Relaxed structures from a DFT study of these cases:
- Sn on Ga's site with added H near the interface of amorphous HfO2 on amorphous InGaZnO4
- Sn on Ga's site near the interface of amorphous HfO2 on amorphous InGaZnO4

They can include metastable forms and reference structures, such as a clean host or a free molecule. Learned potentials proposed many of the starting structures, and made any amorphous part.

A periodic cell (Ga19HHf40In20O160SnZn20, charge +2), relaxed in HSE06:
261
Lattice="11 0 0 0 11 0 0 0 26.3517" pbc="T T T"
O 7.906 1.118 0.048
O 6.039 8.476 0.089
In 1.732 9.35 0.233
O 5.195 0.103 0.457
O 3.451 8.258 0.607
Ga 0.848 4.362 0.668
O 4.46 5.21 0.766
O 10.373 5.645 0.813
Zn 5.118 2.015 0.938
In 9.621 2.112 0.869
O 0.207 7.984 1.112
O 7.701 9.829 1.487
O 7.244 5.591 1.598
Zn 6.992 7.631 1.58
In 9.726 9.509 1.835
In 4.819 9.61 1.807
O 0.746 10.317 1.85
In 1.882 1.07 1.914
O 0.712 2.844 1.94
O 1.817 5.417 1.926
Zn 7.217 0.656 1.997
Zn 5.767 4.418 2.129
In 3.605 6.638 2.105
O 3.613 2.203 2.229
Ga 9.027 5.602 2.187
O 6.451 2.587 2.265
O 8.781 7.522 2.342
O 9.271 3.775 2.524
Ga 0.661 6.81 2.486
O 9.119 1.066 2.74
O 5.309 7.767 2.726
O 3.224 10.502 2.844
Zn 2.966 3.89 2.854
O 2.01 7.874 3.095
O 5.889 10.94 3.353
Zn 7.975 2.717 3.46
O 4.549 4.974 3.546
O 10.451 5.975 3.617
Ga 1.667 9.658 3.583
Zn 4.267 1.023 3.747
In 0.052 3.851 3.76
O 10.228 9.346 3.919
O 1.179 0.593 4.086
O 1.934 4.091 4.508
In 9.016 7.666 4.485
In 10.133 0.415 4.558
O 7.67 5.942 4.576
In 5.709 6.97 4.618
Ga 6.694 10.312 4.875
O 3.632 6.801 5.026
O 7.105 8.556 4.968
O 7.259 2.965 5.236
O 10.257 2.659 5.256
O 3.568 1.871 5.393
O 2.091 9.439 5.445
O 8.198 0.281 5.491
In 3.557 4.778 5.564
Ga 7.22 4.691 5.816
O 5.549 0.001 6.126
In 1.966 0.608 6.08
Ga 2.991 8.002 6.186
O 5.601 5.42 6.282
O 9.82 7.643 6.446
Ga 7.823 1.74 6.524
Zn 4.996 1.89 6.528
O 10.976 10.781 6.49
Zn 0.388 8.849 6.785
O 4.711 8.319 6.9
Ga 10.656 3.166 6.977
H 8.529 10.168 7.088
O 8.173 4.744 7.416
O 1.737 7.483 7.411
O 10.869 4.905 7.547
Ga 4.843 10.023 7.489
O 0.961 1.984 7.63
O 3.159 4.541 7.598
O 6.419 2.209 7.692
O 9.172 2.208 7.74
Zn 5.646 6.795 7.694
O 3.133 10.736 7.73
Sn 9.335 6.316 7.773
O 8.688 10.225 8.04
Zn 1.627 5.676 8.108
In 10.396 0.446 8.404
O 7.498 7.137 8.509
O 0.564 9.585 8.903
O 5.862 10.334 8.955
In 7.77 3.392 9.051
Zn 2.051 2.257 9.154
Ga 4.122 4.519 9.269
O 4.643 6.364 9.279
In 7.543 9.078 9.306
Ga 2.359 9.992 9.258
Zn 5.561 1.272 9.448
O 3.975 2.648 9.484
O 10.25 6.798 9.496
O 3.619 8.862 9.972
O 6.139 4.394 10.107
O 2.422 5.409 10.114
Ga 10.883 8.504 10.244
O 2.152 0.457 10.292
O 7.193 1.864 10.329
O 10.07 0.921 10.365
O 9.093 3.976 10.587
Ga 3.148 7.125 10.579
In 6.303 6.453 10.68
O 9.186 9.109 10.7
O 1.38 2.747 10.925
Ga 9.668 5.7 10.895
O 6.388 8.595 10.982
O 1.405 7.916 11.12
Ga 4.882 9.737 11.116
O 5.003 0.562 11.226
In 8.368 0.578 11.413
Zn 0.639 0.627 11.532
In 3.393 1.793 11.545
O 8.182 6.434 11.645
Ga 1.73 4.374 11.655
Zn 6.717 3.249 11.779
O 0.051 5.192 11.946
O 4.497 6.68 11.896
O 3.529 3.869 12.101
In 9.852 3.205 12.472
O 0.223 9.895 12.491
In 8.613 8.437 12.657
O 4.244 9.36 12.802
O 7.959 2.127 12.892
Ga 4.428 5.18 12.929
Ga 1.067 8.302 12.997
O 7.897 10.446 13.017
O 10.818 1.545 13.158
O 6.169 4.513 13.164
O 2.664 0.988 13.304
O 10.402 7.453 13.367
O 2.021 6.666 13.473
O 1.235 3.894 13.592
Zn 5.543 8.264 13.569
Zn 7.763 5.752 13.749
O 7.225 7.587 13.86
O 9.414 4.576 13.98
Zn 10.41 10.716 13.985
Hf 0.258 5.681 14.149
Zn 3.291 10.305 14.158
Hf 1.481 2.106 14.468
Hf 7.431 0.919 14.634
O 4.257 5.487 14.743
O 1.849 8.846 14.723
O 5.672 2.232 15.074
Hf 2.996 7.116 15.283
O 9.02 10.869 15.328
Hf 5.676 4.205 15.421
O 4.714 8.196 15.358
O 0.699 0.297 15.496
O 8.458 2.326 15.711
O 7.362 5.149 15.664
O 6.108 10.798 15.731
O 2.913 2.612 15.833
O 1.662 5.633 15.841
O 0.126 2.775 15.912
O 10.213 5.981 15.909
O 3.353 10.723 16.052
Hf 9.196 4.241 16.204
Hf 4.539 1.236 16.525
Hf 10.024 1.15 16.557
Hf 1.314 9.713 16.725
Hf 5.861 9.016 16.807
O 7.529 8.011 16.945
O 2.401 7.844 17.131
O 10.813 8.234 17.131
O 5.407 4.287 17.351
Hf 1.782 3.345 17.47
Hf 0.602 6.384 17.452
O 10.895 4.315 17.647
O 10.495 10.585 17.794
O 5.106 7.394 17.928
O 5.868 1.463 18.024
O 8.324 4.614 17.964
Hf 9.057 8.73 18.141
O 3.488 2.269 18.237
Hf 6.767 6.095 18.175
O 9.358 1.972 18.274
O 2.263 10.24 18.346
O 5.106 9.919 18.517
O 7.974 10.383 18.543
O 1.054 1.956 18.628
O 2.111 5.134 18.552
Hf 3.552 8.483 19.006
Hf 5.224 3.199 19.142
O 8.14 7.173 19.215
Hf 9.842 3.772 19.307
O 10.61 6.107 19.329
Hf 9.687 0.407 19.616
Hf 6.33 0.255 19.729
Hf 2.572 0.837 19.653
O 5.875 5.267 19.725
O 1.683 7.753 19.689
O 10.002 8.92 19.968
O 6.855 2.495 20.143
O 4.571 1.287 20.343
Hf 1.398 5.749 20.382
O 0.523 0.156 20.6
O 8.664 4.777 20.555
O 4.272 7.589 20.647
O 3.001 9.924 20.601
O 9.721 2.18 20.72
O 0.441 4.014 20.716
O 4.153 3.846 20.764
O 8.129 0.161 20.9
Hf 9.288 6.697 20.915
Hf 0.812 9.103 21.034
O 2.28 1.987 21.343
O 6.002 9.936 21.419
Hf 4.68 5.713 21.571
Hf 7.509 3.556 21.708
Hf 0.394 2.196 21.834
O 0.198 7.017 21.758
O 7.924 7.842 21.863
O 2.569 5.916 22.004
Hf 4.193 9.277 22.202
Hf 4.116 2.36 22.285
O 6.509 5.229 22.306
Hf 7.911 9.8 22.385
O 2.104 8.671 22.594
O 10.081 9.538 22.564
O 4.059 0.274 22.807
O 6.149 2.434 22.836
O 8.961 5.676 22.86
O 5.075 7.432 23.062
O 8.701 2.887 23.192
O 4.172 4.304 23.208
O 0.614 0.809 23.438
O 0.402 3.37 23.482
Hf 7.252 6.758 23.515
Hf 1.598 6.947 23.459
O 8.528 0.089 24.017
O 7.194 8.782 24.094
O 3.209 2.133 24.241
Hf 9.726 4.387 24.251
Hf 10.418 10.408 24.348
O 3.968 9.356 24.437
O 0.123 6.013 24.549
O 6.144 0.313 24.55
Hf 7.26 2.049 24.56
Hf 4.15 0.33 24.832
O 3.024 6.384 24.823
O 5.824 5.916 24.938
O 0.66 8.634 24.886
Hf 1.203 2.074 24.974
Hf 4.038 4.338 25.183
O 8.473 6.468 25.231
Hf 4.622 7.596 25.168
O 8.197 3.691 25.478
O 5.497 2.91 25.595
Hf 7.316 10.06 25.748
Hf 10.203 7.284 25.812
O 10.826 0.794 25.918
O 10.711 3.347 25.886
O 2.228 3.72 25.948
O 9.329 9.245 25.861
O 2.416 0.394 26.119
Zn 7.122 5.125 26.107

A periodic cell (Ga19HHf40In20O160SnZn20, charge +1, net moment 1 μB), relaxed in HSE06:
261
Lattice="11 0 0 0 11 0 0 0 26.3517" pbc="T T T"
O 7.865 1.04 0.031
O 6.042 8.427 0.098
In 1.724 9.339 0.23
O 4.372 5.734 0.428
O 5.177 0.096 0.453
Ga 0.901 4.362 0.732
O 3.426 8.289 0.665
In 9.485 2.193 0.829
O 10.417 5.635 0.883
Zn 5.218 2.027 0.966
O 0.184 8.017 1.124
Zn 6.939 7.454 1.532
O 7.67 9.794 1.509
O 7.169 5.403 1.658
In 4.843 9.573 1.792
In 9.723 9.627 1.798
O 0.765 10.338 1.845
In 1.898 1.079 1.888
Zn 7.262 0.603 2.025
O 1.842 5.435 1.988
O 0.866 2.923 2.051
O 3.671 2.176 2.2
Ga 8.993 5.512 2.152
In 3.63 6.619 2.187
O 8.75 7.426 2.227
O 6.647 2.447 2.281
Ga 0.647 6.823 2.468
O 9.248 0.956 2.635
O 9.264 3.71 2.614
Zn 6.11 4.195 2.81
O 5.353 7.753 2.763
O 3.228 10.481 2.803
Zn 2.895 3.783 2.905
O 1.978 7.88 3.129
O 5.86 10.872 3.359
O 4.478 4.891 3.454
Ga 1.681 9.672 3.56
Zn 4.248 0.962 3.695
O 10.454 6.011 3.659
Zn 8.147 2.471 3.764
In 0.075 3.904 3.811
O 10.224 9.346 3.866
O 1.231 0.62 4.094
In 9.056 7.639 4.349
In 10.199 0.413 4.566
O 1.958 4.039 4.614
O 7.664 5.986 4.589
In 5.778 7.141 4.713
Ga 6.838 10.362 4.79
O 3.681 6.83 4.913
O 6.743 3.178 4.981
O 7.255 8.624 4.965
O 8.19 0.604 5.233
O 10.168 2.68 5.201
O 3.744 1.747 5.387
O 2.132 9.478 5.426
In 3.602 4.834 5.555
Ga 7.178 4.712 5.831
In 2.035 0.705 6.089
Zn 5.453 2.082 6.077
Ga 3.022 8.009 6.093
O 5.956 0.023 6.279
O 5.595 5.564 6.283
O 9.736 8.082 6.478
O 0.02 10.824 6.491
O 4.756 8.406 6.763
H 9.132 8.806 6.75
Zn 0.566 8.942 6.778
Ga 10.554 3.087 6.961
Ga 7.745 0.867 7.075
O 1.753 7.419 7.275
O 8.127 4.654 7.407
O 10.873 4.834 7.496
Ga 4.877 10.1 7.453
O 0.979 2.006 7.594
O 3.216 4.581 7.586
O 6.464 2.099 7.736
Sn 9.321 6.287 7.711
Zn 5.616 6.896 7.721
O 3.151 10.724 7.704
O 9.173 2.078 7.781
O 8.524 10.406 7.942
Zn 1.617 5.621 8.057
In 10.404 0.39 8.434
O 7.422 7.198 8.569
O 0.603 9.541 8.871
In 7.764 3.327 8.996
O 5.8 10.354 8.993
Zn 1.997 2.317 9.159
Ga 4.15 4.55 9.269
O 4.599 6.436 9.276
In 7.558 9.169 9.295
Ga 2.389 10.029 9.262
Zn 5.472 1.341 9.437
O 3.915 2.693 9.533
O 10.28 6.733 9.476
O 3.617 8.889 9.993
O 6.097 4.432 10.053
O 2.418 5.42 10.114
Ga 10.908 8.418 10.193
O 2.106 0.491 10.269
O 10.068 0.884 10.393
O 7.142 1.878 10.353
O 9.014 3.947 10.63
In 6.323 6.512 10.614
Ga 3.16 7.137 10.576
O 9.234 9.066 10.651
O 1.338 2.776 10.945
Ga 9.635 5.669 10.868
O 6.429 8.663 11.007
O 1.417 7.918 11.128
Ga 4.897 9.776 11.112
O 4.955 0.602 11.226
In 8.347 0.629 11.43
Zn 0.627 0.6 11.564
In 3.353 1.833 11.552
O 8.171 6.434 11.637
Zn 6.754 3.31 11.749
Ga 1.714 4.41 11.652
O 0.019 5.195 11.947
O 4.524 6.702 11.889
O 3.486 3.897 12.158
In 9.867 3.218 12.497
O 0.227 9.902 12.538
In 8.611 8.439 12.609
O 4.264 9.39 12.807
O 7.949 2.147 12.92
Ga 4.444 5.203 12.92
Ga 1.058 8.305 13.003
O 7.948 10.46 13.027
O 10.793 1.539 13.186
O 6.173 4.518 13.169
O 2.634 0.995 13.305
O 10.393 7.46 13.378
O 2.012 6.668 13.477
O 1.177 3.892 13.614
Zn 5.551 8.274 13.563
Zn 7.754 5.771 13.753
O 7.239 7.61 13.856
O 9.395 4.59 14.002
Zn 10.359 10.71 14.002
Hf 0.239 5.695 14.159
Zn 3.287 10.316 14.155
Hf 1.455 2.106 14.482
Hf 7.423 0.939 14.649
O 4.259 5.503 14.742
O 1.854 8.849 14.732
O 5.66 2.24 15.092
Hf 2.993 7.124 15.287
Hf 5.667 4.216 15.426
O 4.716 8.2 15.361
O 8.992 10.875 15.366
O 0.679 0.299 15.513
O 8.443 2.336 15.736
O 7.348 5.167 15.683
O 6.095 10.809 15.743
O 1.652 5.648 15.846
O 2.893 2.609 15.85
O 0.111 2.772 15.94
O 10.203 5.991 15.927
O 3.343 10.732 16.056
Hf 9.185 4.25 16.215
Hf 4.528 1.244 16.543
Hf 10.009 1.149 16.582
Hf 1.317 9.722 16.732
Hf 5.855 9.022 16.813
O 7.522 8.015 16.95
O 2.403 7.852 17.14
O 10.811 8.244 17.136
O 5.391 4.281 17.356
Hf 1.769 3.342 17.488
Hf 0.595 6.394 17.459
O 10.883 4.319 17.664
O 10.493 10.591 17.81
O 5.103 7.401 17.94
O 5.856 1.463 18.047
O 8.312 4.604 17.978
Hf 9.05 8.737 18.146
Hf 6.757 6.096 18.18
O 9.343 1.958 18.308
O 3.477 2.269 18.261
O 2.26 10.253 18.358
O 5.099 9.92 18.528
O 7.959 10.379 18.547
O 2.103 5.136 18.559
O 1.04 1.97 18.662
Hf 3.547 8.493 19.027
Hf 5.218 3.202 19.162
O 8.137 7.175 19.22
Hf 9.833 3.75 19.317
O 10.593 6.126 19.33
Hf 9.685 0.386 19.648
Hf 6.317 0.248 19.748
Hf 2.562 0.834 19.687
O 5.853 5.276 19.722
O 1.672 7.761 19.691
O 9.992 8.987 19.966
O 6.84 2.494 20.172
O 4.559 1.27 20.372
Hf 1.381 5.758 20.379
O 0.538 0.166 20.617
O 8.651 4.756 20.558
O 2.999 9.913 20.616
O 0.422 4.024 20.73
O 4.264 7.59 20.672
O 9.716 2.17 20.76
O 4.169 3.827 20.794
O 8.11 0.156 20.909
Hf 9.263 6.665 20.929
Hf 0.808 9.118 21.036
O 2.276 1.997 21.379
O 5.99 9.919 21.445
Hf 4.671 5.715 21.6
Hf 7.505 3.554 21.737
O 0.167 7.026 21.748
Hf 0.39 2.226 21.871
O 7.919 7.821 21.864
O 2.546 5.926 21.988
Hf 4.119 2.329 22.317
O 6.512 5.218 22.296
Hf 4.188 9.22 22.252
Hf 7.902 9.771 22.381
O 2.083 8.684 22.603
O 10.077 9.556 22.569
O 4.026 0.222 22.835
O 6.15 2.418 22.874
O 8.961 5.65 22.875
O 5.091 7.392 23.1
O 4.15 4.286 23.207
O 8.683 2.925 23.255
Hf 1.534 6.963 23.444
O 0.615 0.82 23.458
O 0.384 3.388 23.529
Hf 7.254 6.729 23.565
O 8.509 0.124 23.992
O 7.269 8.762 24.111
O 3.254 2.118 24.292
Hf 9.701 4.423 24.344
Hf 10.397 10.427 24.358
O 3.953 9.267 24.503
O 6.113 0.302 24.554
Hf 7.302 1.981 24.555
O 0.096 6.033 24.595
O 2.956 6.337 24.694
Hf 4.115 0.239 24.855
O 5.895 5.85 24.889
O 0.617 8.643 24.893
Hf 1.2 2.074 25.006
Hf 3.997 4.366 25.167
O 8.497 6.34 25.272
Hf 4.573 7.424 25.307
O 8.272 3.567 25.633
O 5.571 3.084 25.714
Hf 7.273 10.026 25.769
O 10.773 0.831 25.915
Hf 10.158 7.288 25.859
O 9.306 9.265 25.879
O 10.766 3.363 25.956
O 2.269 3.695 26.013
O 2.369 0.397 26.11
Zn 6.854 4.79 26.206

A periodic cell (Ga19HHf40In20O160SnZn20), relaxed in HSE06:
261
Lattice="11 0 0 0 11 0 0 0 26.3517" pbc="T T T"
O 7.861 1.052 0.036
O 6.044 8.43 0.103
In 1.716 9.34 0.223
O 4.362 5.737 0.421
O 5.158 0.104 0.456
O 3.419 8.291 0.646
Ga 0.879 4.361 0.733
In 9.488 2.202 0.852
O 10.392 5.641 0.904
Zn 5.206 2.041 0.98
O 0.187 8.004 1.109
O 7.665 9.802 1.506
Zn 6.959 7.518 1.59
O 7.18 5.45 1.679
In 4.809 9.582 1.795
In 9.708 9.581 1.816
O 0.733 10.343 1.803
In 1.871 1.07 1.902
Zn 7.253 0.615 2.025
O 0.809 2.904 2.031
O 1.837 5.415 1.984
O 3.642 2.17 2.194
Ga 8.99 5.551 2.234
In 3.621 6.619 2.187
O 6.633 2.465 2.287
O 8.763 7.476 2.317
Ga 0.635 6.808 2.461
O 9.228 0.965 2.647
O 9.245 3.724 2.652
O 5.327 7.765 2.76
O 3.186 10.456 2.808
Zn 2.91 3.789 2.903
Zn 6.154 4.227 2.856
O 1.971 7.868 3.104
O 5.836 10.894 3.345
O 4.483 4.893 3.446
Ga 1.592 9.648 3.557
Zn 4.205 0.945 3.694
O 10.46 6 3.666
Zn 8.126 2.471 3.78
In 0.082 3.896 3.818
O 10.333 9.344 3.847
O 1.234 0.614 4.079
In 9.082 7.671 4.49
In 10.199 0.417 4.564
O 1.973 4.034 4.606
O 7.657 5.996 4.561
In 5.765 7.149 4.714
Ga 6.806 10.385 4.787
O 3.661 6.816 4.911
O 7.212 8.649 4.893
O 6.75 3.229 4.996
O 8.174 0.62 5.221
O 10.232 2.646 5.216
O 3.741 1.718 5.391
O 2.06 9.434 5.432
In 3.625 4.824 5.556
Ga 7.223 4.761 5.873
In 2.043 0.638 6.092
Zn 5.447 2.107 6.069
Ga 2.978 7.983 6.095
O 5.951 0.034 6.29
O 5.611 5.59 6.279
O 9.605 8.442 6.458
O 0 10.863 6.473
O 4.714 8.418 6.73
H 9.104 9.239 6.72
Zn 0.491 8.912 6.753
Ga 10.669 2.929 6.982
Ga 7.75 0.902 7.07
Sn 9.791 6.086 7.325
O 1.723 7.338 7.271
O 8.218 4.695 7.415
Ga 4.88 10.092 7.459
O 1.059 1.859 7.648
O 3.319 4.504 7.587
O 6.472 2.135 7.716
O 0.11 4.535 7.709
Zn 5.541 6.917 7.725
O 3.151 10.683 7.706
O 9.201 2.052 7.778
O 8.489 10.459 7.975
Zn 1.751 5.553 8.147
In 10.409 0.336 8.453
O 7.182 7.249 8.681
O 0.627 9.508 8.83
In 7.799 3.358 8.95
O 5.779 10.363 9.011
Zn 2.032 2.27 9.202
Ga 4.222 4.505 9.282
O 4.517 6.41 9.28
O 10.274 6.651 9.348
In 7.557 9.155 9.279
Ga 2.4 9.998 9.275
Zn 5.497 1.333 9.448
O 3.943 2.658 9.573
O 6.098 4.439 10.033
O 3.643 8.877 10.014
O 2.413 5.377 10.147
Ga 10.907 8.297 10.066
O 2.159 0.447 10.311
O 7.171 1.894 10.31
O 10.09 0.866 10.402
In 6.337 6.559 10.548
O 8.97 3.924 10.65
Ga 3.167 7.114 10.575
O 9.281 9.011 10.591
Ga 9.626 5.648 10.767
O 1.361 2.727 10.984
O 1.404 7.896 11.08
O 6.486 8.741 11.091
Ga 4.915 9.793 11.127
O 5.026 0.616 11.288
In 8.343 0.646 11.407
Zn 0.647 0.595 11.572
In 3.396 1.817 11.588
O 8.182 6.412 11.602
Zn 6.802 3.346 11.707
Ga 1.706 4.383 11.662
O 10.988 5.173 11.911
O 4.559 6.71 11.888
O 3.491 3.886 12.179
In 9.866 3.231 12.494
In 8.591 8.418 12.532
O 0.284 9.936 12.581
O 4.241 9.38 12.805
O 7.934 2.147 12.914
Ga 4.472 5.197 12.897
Ga 1.05 8.311 12.962
O 8.104 10.475 13.038
O 10.774 1.549 13.203
O 6.193 4.51 13.169
O 2.654 1.003 13.338
O 10.389 7.466 13.351
O 2.006 6.683 13.453
Zn 5.535 8.23 13.515
O 1.163 3.903 13.608
Zn 7.76 5.78 13.721
O 7.244 7.614 13.832
O 9.388 4.597 14.005
Zn 10.268 10.705 13.966
Hf 0.224 5.716 14.132
Zn 3.275 10.303 14.156
Hf 1.433 2.103 14.472
Hf 7.43 0.967 14.652
O 4.261 5.507 14.721
O 1.848 8.842 14.743
O 5.664 2.255 15.095
Hf 2.987 7.128 15.269
O 4.718 8.194 15.34
Hf 5.673 4.233 15.412
O 8.97 10.888 15.411
O 0.669 0.307 15.522
O 8.445 2.357 15.734
O 7.346 5.193 15.686
O 6.089 10.824 15.728
O 2.879 2.606 15.849
O 1.646 5.659 15.83
O 0.111 2.784 15.944
O 10.204 6.01 15.915
O 3.35 10.724 16.062
Hf 9.186 4.271 16.207
Hf 4.519 1.254 16.531
Hf 10.014 1.156 16.589
Hf 1.315 9.726 16.716
Hf 5.84 9.034 16.786
O 7.516 8.048 16.939
O 2.404 7.85 17.138
O 10.808 8.256 17.136
O 5.387 4.288 17.346
Hf 0.598 6.406 17.446
Hf 1.76 3.346 17.477
O 10.879 4.334 17.658
O 10.479 10.598 17.826
O 5.098 7.409 17.927
O 5.845 1.469 18.041
O 8.31 4.616 17.973
Hf 9.044 8.755 18.139
Hf 6.747 6.105 18.165
O 9.338 1.973 18.313
O 3.469 2.279 18.259
O 2.254 10.256 18.353
O 5.098 9.923 18.521
O 2.099 5.143 18.551
O 7.958 10.398 18.565
O 1.033 1.973 18.653
Hf 3.543 8.5 19.016
Hf 5.211 3.211 19.153
O 8.128 7.184 19.203
Hf 9.826 3.772 19.312
O 10.589 6.129 19.324
Hf 6.306 0.252 19.745
Hf 9.668 0.407 19.65
Hf 2.554 0.84 19.678
O 5.844 5.285 19.71
O 1.667 7.768 19.687
O 9.981 8.962 19.972
O 6.832 2.501 20.165
O 4.551 1.274 20.367
Hf 1.377 5.765 20.37
O 0.521 0.172 20.613
O 8.641 4.771 20.554
O 2.991 9.92 20.612
O 0.422 4.03 20.722
O 4.258 7.596 20.663
O 9.698 2.192 20.768
O 4.164 3.832 20.789
O 8.099 0.171 20.92
Hf 9.258 6.686 20.915
Hf 0.8 9.123 21.03
O 2.268 2.001 21.373
O 5.982 9.923 21.44
Hf 4.667 5.721 21.594
Hf 7.507 3.551 21.733
O 0.163 7.031 21.744
Hf 0.383 2.233 21.868
O 7.908 7.828 21.858
O 2.541 5.931 21.981
Hf 4.181 9.225 22.247
Hf 4.114 2.335 22.313
O 6.509 5.216 22.288
Hf 7.896 9.779 22.385
O 2.077 8.688 22.597
O 10.065 9.563 22.567
O 4.021 0.228 22.832
O 6.143 2.423 22.869
O 8.959 5.659 22.867
O 5.088 7.39 23.089
O 4.145 4.292 23.205
O 8.668 2.929 23.267
Hf 1.53 6.966 23.44
O 0.605 0.824 23.451
O 0.373 3.392 23.523
Hf 7.248 6.731 23.555
O 8.497 0.119 24
O 7.252 8.763 24.108
O 3.244 2.124 24.285
Hf 9.683 4.43 24.346
Hf 10.387 10.432 24.36
O 3.958 9.271 24.493
O 6.104 0.313 24.561
Hf 7.278 2.003 24.573
O 0.097 6.028 24.595
O 2.956 6.346 24.685
Hf 4.105 0.245 24.854
O 5.894 5.855 24.888
O 0.609 8.643 24.882
Hf 1.188 2.079 25.002
Hf 3.99 4.37 25.168
O 8.496 6.337 25.261
Hf 4.577 7.431 25.309
O 8.251 3.586 25.638
O 5.559 3.085 25.712
Hf 7.268 10.031 25.768
O 10.757 0.844 25.9
O 10.746 3.373 25.948
Hf 10.156 7.284 25.852
O 9.297 9.254 25.874
O 2.253 3.703 26.006
O 2.357 0.399 26.094
Zn 6.865 4.835 26.231
